Relaxed crystal structures

TaB (I41/amd), relaxed in r2SCAN:
{"group": "I4_1/amd", "origin": 2, "cell": {"a": 3.212, "c": 17.414}, "sites": [["Ta", "8e", 0, 0.25, 0.0731], ["B", "8e", 0, 0.25, 0.2197]]}

Zr2Cu2Ga3 (Cmcm), relaxed in r2SCAN:
{"group": "Cmcm", "cell": {"a": 4.035, "b": 17.434, "c": 6.495}, "sites": [["Zr", "4c", 0, 0.0454, 0.25], ["Zr", "4c", 0, 0.8433, 0.25], ["Cu", "8f", 0, 0.3051, 0.5536], ["Ga", "4c", 0, 0.2175, 0.25], ["Ga", "8f", 0, 0.4351, 0.0606]]}

Zr2Cu2Ga3 (I4/mmm), relaxed in r2SCAN:
{"group": "I4/mmm", "cell": {"a": 3.095, "c": 23.724}, "sites": [["Ga", "2a", 0, 0, 0], ["Cu", "4e", 0, 0, 0.4427], ["Zr", "4e", 0, 0, 0.1358], ["Ga", "4e", 0, 0, 0.2844]]}

TaCuSi (Pnma), relaxed in r2SCAN:
{"group": "Pnma", "cell": {"a": 6.237, "b": 3.677, "c": 7.202}, "sites": [["Ta", "4c", 0.0153, 0.25, 0.1689], ["Cu", "4c", 0.1575, 0.25, 0.5726], ["Si", "4c", 0.2822, 0.25, 0.8808]]}

Ni5SiB (P4/mmm), relaxed in r2SCAN:
{"group": "P4/mmm", "cell": {"a": 3.43, "c": 5.902}, "sites": [["Ni", "1a", 0, 0, 0], ["Ni", "4i", 0, 0.5, 0.2968], ["Si", "1c", 0.5, 0.5, 0], ["B", "1b", 0, 0, 0.5]]}

Nb2Cu2Ga3 (Cmcm), relaxed in r2SCAN:
{"group": "Cmcm", "cell": {"a": 4.171, "b": 18.036, "c": 5.522}, "sites": [["Nb", "4c", 0, 0.0129, 0.25], ["Nb", "4c", 0, 0.8569, 0.25], ["Cu", "8f", 0, 0.286, 0.4982], ["Ga", "4c", 0, 0.1709, 0.25], ["Ga", "8f", 0, 0.425, 0.0093]]}

Ni5SiB (Cc), relaxed in r2SCAN:
{"group": "Cc", "cell": {"a": 11.922, "b": 4.907, "c": 4.884, "beta": 96.84}, "sites": [["Ni", "4a", 0.098, 0.2166, 0.417], ["Ni", "4a", 0.9322, 1.0022, 0.6316], ["Ni", "4a", 0.231, 0.5503, 0.2533], ["Ni", "4a", 0.7557, 0.4389, 0.6345], ["Ni", "4a", -0.0427, 0.4969, 0.1358], ["Si", "4a", 0.0824, 0.2436, -0.0767], ["B", "4a", 0.8588, 0.7178, 0.8645]]}
